Relaxed structures from a DFT study of the aqueous cleavage of the Si-O bond of Si(OSiH3)(OH)2-OSiH3 (a cluster model of SiO2) by acid hydrolysis with H3O⁺; 3 further explicit waters

They can include metastable forms and fragments. Learned potentials proposed many of the starting structures.

The reactants' complex (17 H, 8 O and 3 Si atoms, charge +1, singlet), relaxed in B3LYP-D4 in a continuum of water:
28
pbc="F F F"
O -0.235 0.543 1.71
Si 0.386 -0.676 0.848
O -0.76 -1.692 0.253
O 1.432 -1.488 1.77
Si 2.663 -1.565 2.865
O 1.151 -0.111 -0.485
Si 2.128 -0.695 -1.703
O 0.213 2.497 -1.173
O -2.171 1.6 -1.404
O -2.013 -0.855 -2.062
O -2.739 1.492 1.157
H -1.136 0.897 1.517
H -1.316 -2.206 0.86
H 3.876 -0.943 2.286
H 2.273 -0.848 4.102
H 2.915 -2.993 3.162
H 1.371 -1.676 -2.513
H 3.322 -1.339 -1.11
H 2.517 0.469 -2.528
H 0.64 2.775 -1.999
H 0.687 1.687 -0.894
H -2.099 0.614 -1.715
H -1.218 1.989 -1.378
H -2.477 1.577 -0.442
H -1.568 -1.269 -1.287
H -1.424 -1.015 -2.817
H -3.455 0.887 1.414
H -2.96 2.345 1.566

The products' complex (17 H, 8 O and 3 Si atoms, charge +1, singlet), relaxed in B3LYP-D4 in a continuum of water:
28
pbc="F F F"
O 1.344 -0.262 3.314
Si 0.661 0.152 1.897
O -0.957 0.269 2.179
O 1.298 1.523 1.335
Si 1.222 2.847 0.35
O 0.47 0.134 -1.718
Si 1.607 0.187 -2.926
O -2.219 0.187 -1.631
O 0.826 -0.961 0.713
O -0.907 -3.052 0.493
O -2.572 -1.011 0.54
H 2.305 -0.207 3.429
H -1.297 0.743 2.955
H 2.181 2.68 -0.763
H -0.153 3.005 -0.176
H 1.594 4.032 1.157
H 1.238 1.323 -3.799
H 1.599 -1.07 -3.716
H 2.959 0.389 -2.352
H -1.232 0.237 -1.735
H -2.526 1.107 -1.578
H -2.456 -0.5 -0.38
H 0.667 -0.341 -0.871
H 0.287 -1.791 0.714
H -0.815 -3.567 -0.326
H -1.007 -3.707 1.204
H -2.068 -0.472 1.222
H -2.051 -1.872 0.47

An intermediate (17 H, 8 O and 3 Si atoms, charge +1, singlet), relaxed in B3LYP-D4 in a continuum of water:
28
pbc="F F F"
O -1.01 0.292 1.628
Si 0.004 0.387 0.333
O 1.061 1.631 0.118
O -0.122 -0.746 -0.85
Si 0.385 -2.216 -1.392
O -1.345 1.353 -0.659
Si -2.046 0.839 -2.118
O -2.106 3.575 0.322
O 0.686 -2.613 2.618
O 3.681 -0.699 0.428
O 1.261 -0.47 1.3
H -1.925 0.575 1.487
H 0.792 2.33 -0.496
H 1.851 -2.197 -1.618
H 0.053 -3.265 -0.398
H -0.32 -2.482 -2.665
H -2.992 1.921 -2.465
H -2.769 -0.429 -1.908
H -1.005 0.713 -3.156
H -1.655 2.254 -0.262
H -1.364 4.199 0.392
H -2.429 3.467 1.232
H 0.155 -2.442 3.413
H 0.135 -3.197 2.07
H 3.664 -1.096 -0.458
H 4.127 0.156 0.312
H 1.019 -1.3 1.835
H 2.215 -0.538 0.958

An intermediate (17 H, 8 O and 3 Si atoms, charge +1, singlet), relaxed in B3LYP-D4 in a continuum of water:
28
pbc="F F F"
O 1.285 -0.355 0.158
Si -0.16 0.359 0.574
O -0.225 1.529 1.744
O -1.425 0.226 -0.478
Si -2.615 -0.84 -0.886
O 0.355 1.861 -0.613
Si -0.514 2.352 -1.976
O 2.23 3.393 0.264
O 2.013 -2.975 0.021
O -0.576 -0.986 1.605
O -0.153 -3.404 1.204
H 1.806 0.125 -0.502
H -0.337 1.202 2.649
H -3.57 -1.004 0.236
H -2.031 -2.159 -1.231
H -3.316 -0.278 -2.063
H 0.258 3.499 -2.508
H -0.547 1.263 -2.971
H -1.873 2.796 -1.606
H 3.107 3.128 -0.056
H 1.877 -1.995 0.064
H 2.289 3.336 1.232
H 1.103 2.463 -0.27
H 2.8 -3.16 0.558
H -1.348 -0.868 2.178
H -0.385 -2.382 1.379
H 0.768 -3.363 0.705
H -0.815 -3.762 0.586

An intermediate (17 H, 8 O and 3 Si atoms, charge +1, singlet), relaxed in B3LYP-D4 in a continuum of water:
28
pbc="F F F"
O 0.962 -0.527 0.834
Si -0.222 -0.785 -0.355
O -1.374 -1.955 -0.139
O -0.425 0.434 -1.453
Si 0.236 0.741 -2.933
O 0.788 -1.761 -1.311
Si 0.757 -3.235 -2.017
O 1.394 1.665 1.956
O -1.314 -0.314 3.358
O -0.499 2.992 0.837
O -1.349 0.354 0.803
H 1.787 -1.005 0.65
H -2.177 -1.704 0.339
H 1.71 0.873 -2.84
H -0.103 -0.324 -3.907
H -0.34 2.025 -3.397
H 1.987 -3.374 -2.836
H -0.424 -3.393 -2.905
H 0.734 -4.323 -1.005
H 2.287 1.985 1.731
H -0.531 0.053 3.798
H 0.71 2.301 1.536
H -2.066 0.015 3.876
H 1.246 0.726 1.497
H -0.285 3.429 -0.005
H -0.969 3.654 1.371
H -1.354 0.131 1.782
H -1.166 1.32 0.734
